Relaxed surfaces of CoFe6Ge (R3m)

Miller indices refer to the conventional cell with roughly a = 4.0 Å, c = 19.9 Å. A slab's termination, or an adsorbate's site, needn't be the most stable one. Unless it was free, the lattice is the bulk crystal's, which may come from another functional.

A (0001) slab (2 Co, 12 Fe and 2 Ge atoms, net moment 34.9 μB), relaxed in r2SCAN with the first 6 atoms held:
16
Lattice="4.0383 0 0 -2.0192 3.4973 0 0 0 26.5212" pbc="T T F"
Fe 0 2.332 11.193
Co 0 0 11.946
Ge 2.019 1.166 12.808
Fe 0 2.332 13.713
Fe 0 0 14.445
Fe 2.019 1.166 15.347
Fe 0 0 7.156
Fe 2.019 1.166 7.942
Fe 0 2.332 8.594
Fe 0 0 9.521
Fe 2.019 1.166 10.309
Fe 0 2.332 16.155
Fe 0 0 16.885
Fe 2.019 1.166 17.954
Co 0 2.332 18.533
Ge 0 0 19.356

A (0001) slab (4 Co, 24 Fe and 4 Ge atoms, net moment 70.2 μB), relaxed in r2SCAN with the first 10 atoms held:
32
Lattice="4.0383 0 0 0 6.9946 0 0 0 27.4269" pbc="T T F"
Fe 0 0 12.099
Fe 2.019 3.497 12.099
Co 2.019 1.166 12.851
Co 0 4.663 12.851
Ge 0 2.332 13.713
Ge 2.019 5.829 13.713
Fe 0 0 14.619
Fe 2.019 3.497 14.619
Fe 2.019 1.166 15.351
Fe 0 4.663 15.351
Ge 0 0.018 7.208
Fe 2.019 1.294 7.897
Fe 0 4.581 8.004
Fe 2.019 5.918 8.667
Fe 0 2.252 8.809
Fe 2.019 3.528 9.44
Fe 0 6.976 9.658
Fe 2.019 1.181 10.412
Fe 0 4.65 10.395
Fe 0 2.339 11.209
Fe 2.019 5.82 11.19
Fe 0 2.337 16.249
Fe 2.019 5.821 16.255
Fe 2.019 3.513 17.066
Fe 0 6.979 17.064
Fe 2.019 1.182 17.781
Fe 0 4.651 17.96
Fe 0 2.288 18.794
Fe 2.019 5.879 18.756
Co 2.019 3.497 19.366
Co 0 6.99 19.431
Ge 2.019 1.153 20.255

A (01-18) slab (6 Co, 36 Fe and 6 Ge atoms, net moment 106.1 μB), relaxed in r2SCAN with the first 16 atoms held:
48
Lattice="4.0383 0 0 0 11.4504 0 0 0 24.3751" pbc="T T F"
Co 0 0.034 11.131
Fe 2.019 4.332 11.137
Fe 0 8.62 11.128
Ge 2.019 1.484 11.157
Fe 0 2.959 11.218
Fe 0 5.806 11.196
Fe 2.019 7.22 11.172
Fe 2.019 10.098 11.194
Fe 2.019 0.11 13.247
Fe 0 1.484 13.166
Fe 2.019 2.957 13.225
Fe 0 4.371 13.201
Fe 2.019 5.771 13.157
Fe 0 7.25 13.223
Co 2.019 8.636 13.16
Ge 0 10.085 13.186
Fe 0 2.848 7.031
Ge 2.019 7.14 6.981
Fe 0 0.017 7.126
Fe 2.019 1.476 7.144
Fe 0 8.632 7.138
Fe 2.019 10.002 7.112
Fe 2.019 4.395 7.188
Co 0 5.762 7.191
Fe 2.019 0.013 9.091
Fe 0 1.493 9.14
Co 2.019 2.892 9.083
Ge 0 4.328 9.147
Fe 0 7.184 9.141
Fe 0 10.05 9.136
Fe 2.019 5.816 9.173
Fe 2.019 8.629 9.152
Fe 2.019 1.537 15.222
Fe 0 2.952 15.185
Fe 2.019 4.436 15.242
Co 0 5.775 15.199
Ge 2.019 7.223 15.206
Fe 2.019 10.085 15.22
Fe 0 0.122 15.273
Fe 0 8.702 15.286
Co 2.019 2.951 17.129
Fe 0 7.2 17.143
Fe 2.019 0.071 17.222
Fe 0 1.604 17.219
Fe 0 10.113 17.229
Fe 2.019 8.681 17.331
Ge 0 4.358 17.365
Fe 2.019 5.812 17.361

A (01-15) slab (4 Co, 24 Fe and 4 Ge atoms, net moment 71.7 μB), relaxed in r2SCAN with the first 12 atoms held:
32
Lattice="4.0383 0 0 2.0192 8.838 0 0 0 24.2916" pbc="T T F"
Fe 2.019 7.993 10.328
Fe 4.038 6.674 10.722
Ge 2.019 5.224 11.001
Co 4.038 3.808 11.309
Fe 2.019 2.473 11.689
Fe 4.038 1.019 11.964
Fe 4.038 8.504 12.328
Fe 2.019 7.134 12.676
Fe 4.038 5.686 12.957
Fe 2.019 4.368 13.351
Ge 4.038 2.918 13.63
Co 2.019 1.501 13.938
Fe 2.019 4.294 7.241
Fe 4.038 2.797 7.434
Fe 2.019 1.442 7.77
Fe 4.038 0.083 8.078
Ge 4.038 7.443 8.285
Co 2.019 6.147 8.738
Fe 4.038 4.802 8.977
Fe 2.019 3.329 9.347
Fe 4.038 1.958 9.708
Fe 2.019 0.567 10.051
Fe 4.038 0.211 14.299
Fe 4.038 7.586 14.59
Fe 2.019 6.207 14.95
Fe 2.019 3.321 15.499
Fe 4.038 4.771 15.488
Fe 4.038 2.069 16.102
Ge 2.019 0.658 16.365
Co 2.019 8.082 16.468
Fe 4.038 6.847 16.85
Fe 2.019 5.23 17.056

A (11-20) slab (6 Co, 36 Fe and 6 Ge atoms, net moment 106.2 μB), relaxed in r2SCAN:
48
Lattice="6.9946 0 0 2.3315 6.6434 0 0 0 24.2358" pbc="T T F"
Ge 4.687 0.808 6.919
Fe 2.375 1.765 6.998
Fe 6.995 2.42 7.104
Fe 4.672 3.373 7.107
Fe 2.337 4.2 7.107
Fe 6.975 4.919 7.064
Fe 4.638 5.871 7.147
Co 2.322 6.599 7.172
Ge 1.177 0.832 9.105
Fe 5.815 1.712 9.066
Fe 3.486 2.453 9.083
Fe 8.153 3.35 9.058
Fe 5.828 4.161 9.097
Fe 3.497 4.948 9.094
Fe 8.137 5.844 9.106
Co 5.838 6.624 9.084
Ge 4.671 0.821 11.103
Fe 2.338 1.732 11.114
Fe 6.997 2.461 11.105
Fe 4.663 3.36 11.112
Fe 2.325 4.162 11.106
Fe 6.988 4.937 11.121
Fe 4.664 5.851 11.109
Co 2.335 6.604 11.112
Ge 1.174 0.821 13.133
Fe 5.835 1.732 13.121
Fe 3.5 2.461 13.13
Fe 8.16 3.36 13.123
Fe 5.822 4.162 13.13
Fe 3.491 4.937 13.115
Fe 8.162 5.851 13.126
Co 5.832 6.604 13.124
Ge 4.674 0.832 15.13
Fe 2.331 4.161 15.139
Fe 6.994 4.948 15.142
Fe 4.639 5.844 15.13
Fe 2.318 1.712 15.17
Fe 6.983 2.453 15.153
Fe 4.656 3.35 15.178
Co 2.34 6.624 15.152
Fe 3.498 2.42 17.132
Fe 8.169 3.373 17.129
Fe 5.834 4.2 17.129
Fe 8.135 5.871 17.089
Co 5.819 6.599 17.064
Fe 5.872 1.765 17.237
Fe 3.478 4.919 17.172
Ge 1.19 0.808 17.317
